Relaxed structures: amorphous Zr25Zn14Hf6Te55 oxide

A learned potential made each cell by melting and quenching, and DFT then relaxed it at 0 K.

A cell of the glass, with its volume free (Hf2O65Te19Zn5Zr9), relaxed in r2SCAN+rVV10:
100
Lattice="11.5308 0 0 0 11.5308 0 0 0 11.5308" pbc="T T T"
Te 6.362 7.098 0.04
Zr 4.513 10.507 0.106
Zr 5.693 2.768 0.205
O 3.944 3.974 0.192
O 2.606 10.063 0.26
Zr 8.757 3.551 0.433
O 11.465 7.152 0.426
O 9.592 11.251 0.435
Te 0.744 10.324 0.523
O 9.54 5.449 0.661
O 7.821 7.859 0.986
O 1.126 2.354 1.224
O 6.832 4.222 1.184
O 5.609 6.636 1.692
Te 10.279 6.66 1.893
Te 8.653 10.596 1.923
O 5.161 11.013 1.867
Te 2.142 3.403 2.33
O 1.047 10.833 2.325
O 6.031 2.246 2.41
O 9.107 3.13 2.39
O 10.078 9.475 2.379
O 11.441 5.512 2.795
Zn 6.822 7.712 2.803
O 2.355 7.998 2.799
O 3.209 1.942 2.872
O 9.231 0.286 3.247
Te 6.864 3.84 3.246
Zr 4.869 0.81 3.316
O 5.173 8.538 3.478
Zn 2.317 9.781 3.467
Te 3.459 6.775 3.647
O 0.94 3.096 3.827
Zn 11.003 10.591 3.788
Zr 9.646 2.223 4.102
O 5.177 4.186 4.091
O 7.813 8.473 4.241
O 6.419 11.057 4.302
O 2.089 5.694 4.384
O 3.801 10.692 4.363
O 11.322 0.95 4.496
O 7.625 2.488 4.558
O 9.766 6.511 4.796
Zr 0.112 5.504 4.984
Te 5.316 9.654 4.958
O 1.092 10.062 4.999
Te 1.534 1.622 5.051
O 5.151 1.632 5.19
O 10.371 3.833 5.173
O 3.528 7.786 5.333
O 10.206 9.272 5.321
Zn 6.96 0.968 5.747
O 2.662 3.286 5.707
Te 8.849 7.893 5.679
Hf 4.67 3.406 5.943
O 0.599 7.366 5.979
O 6.771 6.793 6.089
O 9.358 1.716 6.254
Te 0.461 9.167 6.521
O 4.442 5.442 6.599
O 0.765 1.907 6.777
O 0.581 4.682 6.823
O 7.927 11.122 6.845
Te 2.927 7.161 7.093
Te 9.749 0.018 7.228
Zr 10.534 3.269 7.221
O 6.362 3.943 7.264
O 2.323 8.962 7.316
O 3.905 2.484 7.613
Te 5.944 6.134 7.593
O 5.855 0.694 7.825
Zr 2.048 3.402 7.864
O 8.952 4.201 7.895
O 4.604 7.661 7.889
O 9.704 9.866 8.427
Te 6.328 10.482 8.418
O 9.744 1.175 8.721
Te 7.475 3.186 8.695
O 0.239 3.316 8.925
O 3.147 4.758 9.043
Zr 4.279 1.362 9.236
O 7.571 8.063 9.271
O 10.349 7.567 9.369
O 2.334 2.004 9.516
O 4.699 10.782 9.521
O 5.583 2.842 9.683
O 1.43 6.748 9.735
O 7.511 10.857 9.841
Te 9.042 8.956 9.935
O 7.67 4.35 10.162
Te 11.287 6.142 10.247
Zn 8.925 0.843 10.512
Hf 0.676 2.366 10.747
Te 2.958 5.369 10.797
O 0.683 0.345 11.027
O 10.237 2.564 11.054
O 1.337 4.473 11.218
O 4.525 1.094 11.342
O 7.545 1.918 11.441
O 5.427 8.723 11.38

A cell of the glass, with its volume free (Hf2O67Te20Zn5Zr9), relaxed in r2SCAN+rVV10:
103
Lattice="11.492 0 0 0 11.492 0 0 0 11.492" pbc="T T T"
Te 6.952 11.168 0.347
Te 6.132 6.77 0.367
O 5.236 0.634 0.617
O 5.681 8.509 0.79
O 10.627 4.393 0.903
Te 3.391 0.017 0.982
O 8.995 8.563 1.031
O 1.441 10.068 0.963
Te 2.168 8.284 1.151
O 11.192 1.395 1.251
O 0.551 7.368 1.4
O 2.322 3.518 1.689
Hf 1.112 5.245 1.849
Te 10.693 11.123 1.795
Te 10.074 3.037 2.086
O 3.865 10.379 2.367
O 5.027 4.527 2.473
O 2.769 6.074 2.546
O 9.073 0.169 2.622
Te 5.686 2.805 2.595
Te 9.57 7.634 2.573
Zn 5.224 9.083 2.61
O 4.072 1.837 2.846
O 0.223 3.446 2.974
O 7.836 7.11 3.017
Te 2.082 2.474 3.207
O 0.299 11.243 3.324
O 9.269 4.349 3.458
O 9.775 9.23 3.608
O 0.276 5.863 3.709
O 4.996 7.448 3.663
O 6.794 9.455 3.665
O 6.916 0.808 3.967
Zr 4.108 5.682 4
O 1.022 8.496 4.1
Zr 8.201 10.667 4.295
O 2.552 3.839 4.424
O 5.753 2.898 4.503
Zr 6.779 7.516 4.731
O 6.243 5.601 4.891
O 10.667 2.422 5.039
Te 0.886 6.929 5.117
Zr 0.315 10.21 5.055
Te 9.954 4.502 5.211
O 2.712 6.592 5.309
Te 5.646 0.883 5.401
O 9.232 6.401 5.379
O 9.878 11.334 5.469
O 2.431 10.174 5.675
O 8.142 8.984 5.853
O 8.405 3.808 6.006
O 4.342 4.587 6.012
O 5.332 8.823 6.07
Hf 6.428 4.08 6.19
O 6.98 11.137 6.165
O 0.657 0.41 6.42
O 10.925 8.971 6.388
O 3.089 1.992 6.506
Te 10.446 1.313 6.559
Te 2.779 3.84 6.738
O 6.137 2.094 6.786
Te 3.22 9.159 7.019
O 7.089 7.275 7.132
Zr 9.541 7.448 7.121
Te 6.809 9.285 7.249
O 4.168 10.661 7.682
Zr 2.291 0.655 7.943
O 11.254 7.048 8.059
O 0.987 2.348 8.177
O 6.343 4.433 8.182
Zn 11.205 9.7 8.197
O 1.783 9.98 8.226
O 3.843 3.785 8.435
O 8.946 5.701 8.399
O 10.295 11.391 8.414
O 8.815 8.767 8.532
Zn 6.96 6.156 8.722
O 2.292 5.9 8.898
O 4 1.267 9.101
Te 5.366 2.731 9.173
Te 8.72 0.602 9.374
O 11.293 4.55 9.512
O 9.628 2.211 9.598
Zn 4.733 11.004 9.582
O 1.378 0.506 9.831
Zr 0.723 6.754 9.81
Te 9.536 4.887 10.032
O 11.233 8.913 10.038
Te 0.61 2.359 10.073
O 6.451 10.482 10.157
Zr 3.227 4.875 10.327
O 7.318 7.171 10.382
Zn 1.492 10.061 10.353
O 2.273 3.063 10.48
Zr 9.305 8.58 10.482
O 4.97 3.646 10.747
O 10.148 6.593 10.685
O 2.096 8.107 10.741
O 4.658 6.387 10.78
O 9.064 10.708 10.764
O 3.521 10.392 10.948
O 7.612 1.296 11.146
O 1.635 5.544 11.403

A cell of the glass, with its volume free (Hf2O65Te19Zn5Zr9), relaxed in r2SCAN+rVV10:
100
Lattice="11.5358 0 0 0 11.5358 0 0 0 11.5358" pbc="T T T"
Te 6.065 2.934 0.043
O 0.867 7.942 0.046
Zr 2.945 7.96 0.171
O 7.843 0.676 0.292
O 5.32 4.674 0.302
Te 1.729 2.138 0.4
O 9.873 8.79 0.385
O 2.364 4.125 0.504
O 6.836 7.215 0.512
Te 4.606 10.744 0.541
Zr 9.983 1.376 0.567
Hf 0.161 9.985 0.742
O 11.533 2.763 0.811
O 4.603 8.873 0.866
O 2.011 9.658 1.559
O 6.231 10.632 1.577
O 3.107 6.53 1.692
O 10.5 11.279 1.747
O 5.905 2.234 1.786
Te 9.889 7.687 1.891
Te 3.379 4.682 1.975
O 2.269 1.796 2.136
O 8.938 1.827 2.267
Te 6.494 7.665 2.301
Zr 7.186 0.672 2.404
O 8.243 8.414 2.625
O 11.122 8.832 2.665
O 6.959 5.98 2.977
O 1.994 4.321 3.268
O 3.834 10.553 3.364
O 8.44 10.937 3.498
Te 2.124 9.65 3.63
O 1.022 11.164 3.607
O 11.32 1.956 3.732
Zr 10.341 0.026 3.807
Te 9.699 3.177 4.127
O 6.045 0.398 4.152
Zr 1.74 2.362 4.162
O 3.577 1.553 4.429
O 9.401 6.264 4.509
Zn 7.223 10.348 4.833
O 7.798 3.901 4.863
O 9.21 1.567 5.035
Te 4.361 11.499 5.012
Te 7.676 5.761 5.105
O 5.8 9.106 5.195
Te 2.624 5.571 5.409
O 10.729 10.452 5.428
O 2.596 10.23 5.548
O 10.638 3.93 5.587
O 0.944 6.392 5.552
O 2.049 3.81 5.812
O 1.399 1.438 6.048
Zn 0.889 11.099 6.098
Zr 10.641 5.85 6.264
O 7.991 11.006 6.492
Te 5.69 8.08 6.827
O 7.645 8.267 6.774
O 8.525 5.654 6.909
Zn 9.7 9.787 6.876
O 3.391 6.122 7.018
O 4.222 2.966 7.108
O 10.184 7.773 7.088
Te 8.429 1.06 7.329
Zr 2.338 2.229 7.626
Te 5.728 3.908 7.585
O 10.12 0.391 7.771
O 4.772 9.433 7.755
O 1.148 10.694 7.997
O 11.178 5.144 8.087
Te 8.625 7.523 8.33
O 3.488 0.561 8.378
O 6.417 2.485 8.548
Zr 3.008 10.065 8.59
O 2.131 4.045 8.681
O 9.001 9.373 8.746
Zn 3.109 5.824 8.906
O 6.496 7.472 8.864
O 1.951 8.222 8.888
O 7.469 0.306 8.961
O 0.857 1.82 8.974
O 5.045 4.883 9.037
Zn 5.207 1.008 9.231
Hf 11.477 0.103 9.302
Te 0.452 4.399 9.598
Te 0.302 7.85 9.729
O 1.357 6.039 9.981
O 7.693 5.17 10.173
O 0.145 9.772 10.197
O 9.711 0.079 10.43
Zr 5.93 6.268 10.431
O 3.993 6.889 10.399
Te 7.917 10.777 10.49
O 5.681 10.938 10.482
O 3.172 9.891 10.565
O 9.328 2.98 10.801
O 10.409 5.628 10.781
O 4.599 2.042 10.864
O 0.508 0.384 11.392
Te 8.969 4.683 11.467

A cell of the glass, with its volume free (Hf2O63Te19Zn5Zr8), relaxed in r2SCAN+rVV10:
97
Lattice="11.0462 0 0 0 11.0462 0 0 0 11.0462" pbc="T T T"
Te 7.697 6.235 0.065
O 10.301 8.181 0.097
O 6.742 4.508 0.222
O 1.668 7.283 0.366
Zn 2.121 9.269 0.416
O 3.163 0.043 0.481
O 5.865 10.006 0.48
O 5.026 2.795 0.823
O 4.199 5.574 0.938
O 7.869 1.77 1.188
Te 9.733 9.678 1.306
Zn 5.618 8.056 1.361
O 0.943 4.789 1.492
Zr 10.993 6.762 1.501
O 10.547 2.755 1.558
O 3.773 8.869 1.597
O 0.565 9.985 1.559
Te 4.604 10.6 1.722
Te 5.396 4.413 1.778
O 9.169 5.679 1.777
O 6.735 6.499 1.795
O 2.385 2.464 1.868
O 9.794 8.282 2.584
O 9.578 0.115 2.748
Te 8.857 1.877 2.771
Te 1.079 3.415 2.799
O 5.884 9.215 3.101
O 7.615 4.075 3.287
Te 2.973 6.628 3.419
O 0.97 6.824 3.422
Te 8.272 5.809 3.482
Zn 0.83 10.153 3.474
O 2.66 10.712 3.543
O 2.568 4.706 3.59
O 7.168 1.319 3.758
O 9.965 5.394 4.242
O 4.586 5.924 4.345
O 5.133 2.949 4.438
O 8.114 9.784 4.673
Te 3.49 0.817 4.765
O 0.239 0.393 4.905
Te 6.293 9.667 4.884
O 2.349 2.304 5.017
O 0.485 8.912 5.022
Zn 3.681 3.999 5.108
O 2.803 7.455 5.213
Te 6.749 2.464 5.268
Zr 0.026 6.7 5.421
O 6.188 7.902 5.577
Te 10.864 1.992 5.818
O 9.428 7.886 5.945
Zr 9.772 10.057 5.879
O 9.215 1.118 6.135
O 0.939 5.026 6.2
Hf 4.623 6.789 6.22
O 6.078 1.058 6.299
O 2.983 10.9 6.334
O 5.976 4.908 6.595
Zr 1.848 9.043 6.603
O 3.478 5.072 6.836
O 9.421 5.611 6.88
O 0.779 7.497 7.294
O 0.273 10.166 7.297
O 4.261 2.671 7.404
Te 8.377 7.115 7.415
O 3.712 8.346 7.399
O 0.475 1.755 7.545
O 8.42 9.909 7.47
Te 1.75 4.483 7.811
Te 4.521 0.888 8.135
Te 8.955 3.958 8.248
Te 5.181 4.302 8.178
O 5.372 6.678 8.201
O 6.004 9.423 8.498
O 6.752 3.255 8.633
O 10.869 4.195 8.692
O 9.532 7.745 8.751
O 2.761 0.904 8.937
O 8.04 5.501 8.948
Zr 0.673 0.221 9.012
O 1.98 6.02 8.951
Te 4.789 8.208 9.158
Te 8.132 10.084 9.312
O 7.361 0.747 9.387
Zr 0.413 7.439 9.449
O 1.412 9.321 9.537
O 9.864 10.87 9.677
O 4.907 1.766 9.82
O 9 3.238 10.09
O 2.12 3.826 10.387
O 0.856 1.703 10.459
Zr 6.894 2.316 10.535
O 6.227 7.387 10.535
O 10.735 5.747 10.663
Hf 0.006 3.666 10.801
Zr 2.919 2.003 10.892
Zn 2.57 5.611 10.975

A cell of the glass, with its volume free (Hf2O65Te19Zn5Zr9), relaxed in r2SCAN+rVV10:
100
Lattice="11.3745 0 0 0 11.3745 0 0 0 11.3745" pbc="T T T"
O 2.655 9.736 0.146
O 3.641 3.138 0.327
O 10.14 2.201 0.636
O 5.49 8.69 0.757
O 3.99 0.758 0.957
O 1.229 1.392 0.964
Zn 1.006 10.603 0.968
Te 9.734 8.249 1.103
Te 11.34 4.836 1.239
O 2.791 5.526 1.336
Zr 4.292 10.093 1.523
O 6.356 11.022 1.492
O 10.853 9.644 1.554
O 7.643 2.006 1.748
O 6.116 4.507 1.72
O 9.528 4.992 1.695
O 8.105 9.186 1.749
Te 8.083 0.108 2.166
Te 2.653 1.51 2.237
O 0.285 6.364 2.344
O 2.305 11.027 2.452
Te 5.8 6.145 2.552
O 7.586 6.724 2.602
Zn 2.182 6.769 2.671
O 3.304 8.397 2.75
Zn 6.96 3.314 3.061
O 9.682 7.926 3.341
O 11.137 4.122 3.599
O 4.65 10.362 3.612
Zr 9.559 5.771 3.694
O 0.937 1.778 3.772
Te 10.179 2.519 3.785
O 5.473 2.233 3.857
Zr 7.784 8.616 3.851
O 7.586 10.788 3.902
O 8.624 3.739 4.127
O 2.977 4.213 4.301
O 5.893 5.284 4.257
Te 0.34 9.173 4.365
O 5.964 7.956 4.457
Te 3.771 8.926 4.539
O 10.851 10.801 4.526
O 2.305 6.783 4.676
O 3.145 1.107 4.805
O 2.094 9.823 5.027
O 8.22 6.71 5.098
Te 4.997 1.006 5.186
Zn 4.67 4.006 5.193
O 10.652 6.083 5.332
Te 1.782 5.104 5.411
Te 1.152 1.125 5.545
O 10.615 2.104 5.601
O 8.548 9.099 5.775
Zr 6.402 6.529 6.042
O 11.225 8.619 6.086
O 4.915 2.47 6.405
Te 8.692 10.868 6.489
O 1.723 2.601 6.602
Zr 9.714 7.336 6.564
O 5.863 4.774 6.746
O 4.705 7.466 6.889
O 6.826 10.87 6.933
O 3.064 4.951 6.958
O 8.918 4.956 7.563
O 7.66 7.089 7.646
O 7.889 2.388 7.689
O 9.544 10.239 7.995
Te 9.594 3.127 8.084
Zr 6.04 3.208 8.136
O 2.057 7.108 8.051
Te 3.846 6.507 8.251
Zr 2.316 3.31 8.428
O 10.414 6.951 8.402
Te 5.512 10.513 8.43
O 5.357 1.046 8.492
O 0.514 4.277 8.55
O 4.272 3.451 9.09
Te 8.203 5.891 9.123
O 6.585 4.977 9.209
O 6.929 9.55 9.211
Hf 0.596 6.169 9.308
O 2.562 1.583 9.449
O 9.725 1.497 9.512
O 3.911 8.092 9.608
O 9.002 3.844 9.805
Te 2.31 9.118 9.761
Zn 9.595 10.657 9.871
O 2.385 4.999 10.026
Zr 4.403 1.596 10.409
O 6.355 2.462 10.351
O 5.135 10.869 10.42
O 1.115 7.887 10.452
O 0.016 11.224 10.647
Te 0.063 1.747 10.709
O 8.946 8.97 10.81
Zr 8.188 2.198 11.049
O 11.014 5.762 11.008
O 8.13 0.151 11.094
Hf 6.945 9.745 11.231
Te 3.842 4.936 11.298

A cell of the glass, with its volume free (Hf2O67Te20Zn5Zr9), relaxed in r2SCAN+rVV10:
103
Lattice="11.618 0 0 0 11.618 0 0 0 11.618" pbc="T T T"
Zr 0.288 2.178 0.038
O 8.239 7.012 0.158
O 7.373 0.337 0.274
O 5.198 1.842 0.303
O 4.012 5.702 0.489
Zr 3.879 3.457 0.704
O 9.987 1.442 0.831
Te 5.899 5.949 0.76
O 11.163 3.693 1.024
O 5.884 4.117 1.141
O 9.496 10.303 1.336
O 5.127 10.743 1.563
O 1.209 1.381 1.727
O 7.483 2.3 1.871
Zr 9.35 3.378 1.874
O 2.482 4.211 2.093
Zr 5.826 0.971 2.184
O 10.536 7.946 2.189
Te 6.489 9.51 2.241
O 3.835 2.021 2.307
O 8.967 5.34 2.418
Te 11.242 9.716 2.433
O 7.241 11.113 2.941
Te 2.166 1.892 3.224
Te 2.772 5.757 3.16
O 4.64 5.696 3.358
O 11.519 5.715 3.483
O 2.504 0.022 3.563
Te 9.883 6.539 3.566
O 7.719 8.647 3.648
O 5.244 9.002 3.664
O 9.807 2.846 3.756
O 10.212 10.373 3.885
O 0.758 9.221 4.006
O 5.234 0.65 4.132
O 5.467 3.117 4.5
Zn 8.302 10.56 4.459
O 2.356 4.851 4.723
Te 11.017 3.483 5.123
Te 6.065 4.771 5.065
Te 2.691 10.463 5.058
Te 6.333 8.305 5.163
O 9.808 4.936 5.536
O 3.193 2.341 5.57
Hf 11.208 9.856 5.705
Te 4.898 1.461 5.773
O 10.625 7.949 5.816
O 6.992 9.864 5.913
O 1.149 11.138 5.911
O 9.419 10.996 6.038
O 4.614 8.411 6.124
O 3.829 11.456 6.233
O 4.72 5.343 6.317
Te 0.571 6.815 6.279
O 10.513 2.233 6.435
O 6.937 4.043 6.629
Zr 2.799 4.179 6.622
O 1.529 8.469 6.711
O 0.595 4.278 6.898
Zn 8.705 4.966 7.086
O 2.327 6.116 7.264
Zr 3.498 7.754 7.559
O 7.393 0.571 7.832
O 4.37 3.296 7.76
Te 8.878 10.709 7.822
O 10.716 9.81 7.859
Zn 11.53 1.668 7.99
O 11.437 6.633 8.02
O 9.877 0.589 8.435
Te 8.322 2.154 8.381
O 7.474 5.756 8.409
Zr 5.693 4.803 8.548
O 2.103 3.561 8.603
O 1.491 0.75 8.658
O 9.728 4.546 8.722
O 4.41 6.445 8.839
Zr 0.173 4.644 8.922
Zn 10.769 8.196 8.924
O 3.553 9.244 8.933
O 6.738 3.049 9.282
Te 3.399 2.432 9.378
O 8.896 7.736 9.398
O 11.471 2.815 9.738
Te 1.164 10.84 9.699
O 8.593 1.744 10.204
O 4.374 3.855 10.225
Hf 8.573 5.557 10.168
O 1.538 5.903 10.332
O 6.19 8.411 10.343
Zn 3.406 6.603 10.477
O 6.406 5.548 10.601
O 10.642 5.771 10.645
Te 4.298 9.802 10.608
O 0.033 8.323 10.719
Te 7.976 8.606 10.82
O 2.722 11.018 10.801
O 0.1 0.097 10.972
O 2.362 2.629 11.146
Zr 7.07 2.518 11.417
O 3.579 8.334 11.474
Te 9.22 11.576 11.545
O 8.437 4.077 11.571
Te 0.332 6.705 11.599
